Relaxed surfaces of MnSb2Ge (I-42d)

Miller indices refer to the conventional cell with roughly a = 6.2 Å, c = 12.2 Å. A slab's termination, or an adsorbate's site, needn't be the most stable one. Unless it was free, the lattice is the bulk crystal's, which may come from another functional.

A (110) slab (6 Ge, 6 Mn and 12 Sb atoms), relaxed in r2SCAN+rVV10 with the first 8 atoms held:
24
Lattice="7.45 0 0 -2.1867 7.1219 0 0 0 25.4216" pbc="T T F"
Mn 0 0 11.604
Sb 0.133 2.7 11.568
Ge 2.632 3.561 11.604
Sb 2.722 6.203 11.64
Ge 3.725 0 13.818
Sb 3.815 2.642 13.782
Mn -1.093 3.561 13.818
Sb -0.961 6.261 13.854
Sb 3.533 6.016 7.165
Sb 0.155 2.696 7.443
Mn 1.841 4.564 8.578
Ge 7.01 0.509 8.847
Mn 4.391 0.221 9.209
Sb 3.872 2.944 9.314
Ge -1.017 3.877 9.48
Sb -0.363 6.442 9.696
Sb 0.73 2.882 15.726
Ge 0.076 0.316 15.941
Sb 2.779 6.505 16.108
Mn 3.298 3.781 16.212
Ge 5.916 4.071 16.575
Mn 2.934 1.003 16.842
Sb -0.938 6.257 17.978
Sb 4.626 2.455 18.256

A (101) slab (12 Ge, 12 Mn and 24 Sb atoms, net moment 1.7 μB), relaxed in r2SCAN+rVV10 with the first 22 atoms held:
48
Lattice="7.45 0 0 -2.1867 11.3642 0 0 0 30.9295" pbc="T T F"
Sb -0.133 5.237 12.041
Sb 2.499 10.919 12.041
Ge 4.818 4.669 12.69
Ge 0 10.351 12.69
Sb 0.961 1.224 13.384
Sb 3.592 6.906 13.384
Ge 5.912 0.712 14.077
Ge 1.093 6.395 14.077
Sb 4.728 2.986 14.726
Sb -0.09 8.668 14.726
Mn 2.187 2.438 15.465
Mn 4.818 8.12 15.465
Sb 1.003 4.767 16.158
Sb 3.635 10.449 16.158
Mn 5.912 4.163 16.852
Mn 1.093 9.845 16.852
Sb 2.054 0.774 17.591
Sb 4.686 6.456 17.591
Ge 7.005 0.206 18.24
Ge 2.187 5.888 18.24
Sb 5.779 2.443 18.933
Sb 0.961 8.125 18.933
Ge 6.576 0.637 7.769
Sb 6.145 5.447 8.007
Sb 2.293 7.953 8.581
Ge 2.972 10.438 9.233
Sb 6.217 2.885 9.345
Sb 1.368 0.561 9.352
Ge 4.274 6.39 9.668
Mn 4.011 1.338 9.949
Mn 0.055 7.004 9.886
Sb 3.291 3.99 10.621
Sb -1.232 9.375 10.596
Mn 0.842 2.738 11.134
Mn 3.644 8.539 11.06
Ge 3.316 1.825 19.659
Ge 5.987 7.299 19.791
Sb 2.2 4.162 20.303
Sb 4.336 10.11 20.383
Mn -0.133 2.959 21.11
Mn -0.717 9.417 21.162
Mn 1.959 9.149 21.278
Sb 6.264 5.471 21.78
Sb 3.106 0.326 21.854
Mn 3.567 5.927 21.904
Sb 0.277 0.453 22.375
Ge 0.234 7.571 22.618
Sb 2.597 7.793 23.569

A (101) slab (12 Ge, 12 Mn and 24 Sb atoms, net moment 1 μB), relaxed in r2SCAN+rVV10 with the first 22 atoms held:
48
Lattice="7.45 0 0 -2.1867 11.3642 0 0 0 30.9295" pbc="T T F"
Sb -0.133 5.237 12.041
Sb 2.499 10.919 12.041
Ge 4.818 4.669 12.69
Ge 0 10.351 12.69
Sb 0.961 1.224 13.384
Sb 3.592 6.906 13.384
Ge 5.912 0.712 14.077
Ge 1.093 6.395 14.077
Sb 4.728 2.986 14.726
Sb -0.09 8.668 14.726
Mn 2.187 2.438 15.465
Mn 4.818 8.12 15.465
Sb 1.003 4.767 16.158
Sb 3.635 10.449 16.158
Mn 5.912 4.163 16.852
Mn 1.093 9.845 16.852
Sb 2.054 0.774 17.591
Sb 4.686 6.456 17.591
Ge 7.005 0.206 18.24
Ge 2.187 5.888 18.24
Sb 5.779 2.443 18.933
Sb 0.961 8.125 18.933
Ge 6.464 0.532 7.75
Sb 6.069 5.297 7.827
Sb 2.042 7.818 8.839
Ge 2.913 10.297 9.235
Sb 1.314 0.54 9.268
Sb 6.18 2.825 9.315
Ge 4.272 6.323 9.575
Mn 3.98 1.25 9.912
Mn -0.432 6.931 9.855
Sb 3.353 3.951 10.612
Sb -1.303 9.443 10.618
Mn 0.849 2.721 11.104
Mn 3.621 8.512 11.095
Ge 3.316 1.825 19.659
Ge 5.99 7.303 19.789
Sb 2.197 4.161 20.301
Sb 4.329 10.112 20.384
Mn -0.14 2.966 21.114
Mn -0.723 9.424 21.163
Mn 1.955 9.144 21.278
Sb 6.256 5.478 21.781
Sb 3.106 0.324 21.852
Mn 3.561 5.956 21.88
Sb 0.276 0.457 22.372
Ge 0.235 7.574 22.613
Sb 2.593 7.797 23.574

A (312) slab (12 Ge, 12 Mn and 24 Sb atoms, net moment 0.1 μB), relaxed in r2SCAN+rVV10 with the first 16 atoms held:
48
Lattice="7.45 0 0 -3.0767 16.7722 0 0 0 24.1967" pbc="T T F"
Ge 1.093 1.855 10.9
Mn 2.187 6.048 10.9
Mn 3.28 10.241 10.9
Ge 4.373 14.434 10.9
Sb 6.044 2.606 11.325
Sb -0.355 6.848 11.355
Sb 0.738 11.003 11.416
Sb 1.874 15.147 11.386
Mn 4.818 0.686 12.781
Mn 5.912 4.879 12.781
Ge -0.445 9.072 12.781
Ge 0.648 13.265 12.781
Sb 2.277 1.486 13.235
Sb -1.851 14.016 13.205
Sb 3.37 5.641 13.296
Sb 4.506 9.785 13.266
Sb 4.523 1.228 7.275
Sb -0.345 9.24 7.455
Ge 2.988 12.058 7.483
Sb 6.11 5.226 7.561
Mn 3.039 16.077 8.181
Sb 1.252 13.844 8.44
Mn 1.124 6.068 8.462
Ge 1.919 10.044 8.591
Ge 4.971 3.2 8.957
Ge 5.927 7.424 9.011
Mn -0.283 11.587 8.953
Mn 0.616 16.353 9.216
Sb 3.294 7.88 9.294
Sb 2.365 3.771 9.445
Sb -2.028 16.396 9.421
Sb 4.649 12.169 9.603
Ge 5.369 2.721 14.584
Ge 2.057 3.741 14.639
Mn 6.064 6.997 14.588
Sb 6.685 0.366 14.709
Ge 3.258 7.932 14.718
Mn -1.298 16.141 14.749
Mn 4.379 12.076 14.794
Ge 1.326 15.817 15.111
Sb 0.666 8.745 15.223
Sb 1.801 13.158 15.155
Sb -0.334 4.587 15.392
Mn -0.291 11.37 15.631
Sb 3.631 2.938 16.65
Sb 4.87 8.071 16.85
Sb 2.982 0.189 17.048
Sb 5.015 10.883 17.153

A (213) slab (10 Ge, 10 Mn and 20 Sb atoms, net moment 1.3 μB), relaxed in r2SCAN+rVV10 with the first 16 atoms held:
40
Lattice="7.45 0 0 2.6317 13.7526 0 0 0 25.4956" pbc="T T F"
Sb 9.949 13.088 10.654
Mn 3.725 10.692 10.903
Sb 3.592 1.405 11.209
Ge 7.45 12.831 11.477
Sb 7.36 3.558 11.726
Ge 1.093 1.216 12.05
Sb 3.635 5.766 12.318
Mn 4.818 3.355 12.623
Sb 7.317 7.889 12.947
Mn 1.093 5.493 13.196
Sb 3.592 9.958 13.502
Ge 4.818 7.632 13.77
Sb 7.36 12.112 14.019
Ge 8.543 9.77 14.343
Sb 1.003 0.567 14.611
Mn 4.818 11.909 14.916
Sb 5.95 3.125 7.416
Sb 1.466 1.016 7.525
Sb 2.376 4.746 8.083
Mn 6.368 0.728 8.549
Mn 3.571 2.415 8.585
Ge 6.358 13.604 8.573
Sb 6.137 6.754 8.756
Ge 7.386 4.439 9.2
Ge 3.71 6.395 9.725
Sb 2.492 8.732 9.734
Sb 6.173 11.231 9.832
Mn 7.246 8.685 10.28
Ge 5.803 4.586 14.997
Sb 4.528 2.262 15.132
Mn 2.008 7.077 15.398
Mn 5.99 0.076 15.609
Sb 8.328 4.636 15.797
Mn 5.799 9.325 16.058
Sb 4.63 6.712 16.248
Ge 2.117 2.261 16.39
Sb 8.494 9.266 16.923
Ge 9.588 11.773 16.877
Sb 4.87 11.353 17.625
Sb 7.203 13.099 17.779

A (213) slab (10 Ge, 10 Mn and 20 Sb atoms, net moment 1 μB), relaxed in r2SCAN+rVV10 with the first 16 atoms held:
40
Lattice="7.45 0 0 2.6317 13.7526 0 0 0 25.4956" pbc="T T F"
Sb 9.949 13.088 10.654
Mn 3.725 10.692 10.903
Sb 3.592 1.405 11.209
Ge 7.45 12.831 11.477
Sb 7.36 3.558 11.726
Ge 1.093 1.216 12.05
Sb 3.635 5.766 12.318
Mn 4.818 3.355 12.623
Sb 7.317 7.889 12.947
Mn 1.093 5.493 13.196
Sb 3.592 9.958 13.502
Ge 4.818 7.632 13.77
Sb 7.36 12.112 14.019
Ge 8.543 9.77 14.343
Sb 1.003 0.567 14.611
Mn 4.818 11.909 14.916
Sb 5.964 3.139 7.412
Sb 1.478 1.015 7.546
Sb 2.399 4.743 8.079
Mn 6.374 0.736 8.546
Mn 3.597 2.413 8.588
Ge 6.365 13.597 8.561
Sb 6.172 6.76 8.814
Ge 7.413 4.432 9.204
Ge 3.725 6.39 9.73
Sb 2.524 8.733 9.691
Sb 6.177 11.229 9.829
Mn 7.302 8.714 10.294
Ge 5.788 4.571 14.967
Sb 4.507 2.231 15.081
Mn 1.971 7.08 15.397
Mn 5.987 0.063 15.646
Sb 8.304 4.635 15.799
Mn 5.75 9.314 16.068
Sb 4.599 6.689 16.234
Ge 2.122 2.269 16.375
Sb 8.453 9.261 16.921
Ge 9.534 11.767 16.979
Sb 4.849 11.345 17.635
Sb 7.238 13.072 17.873
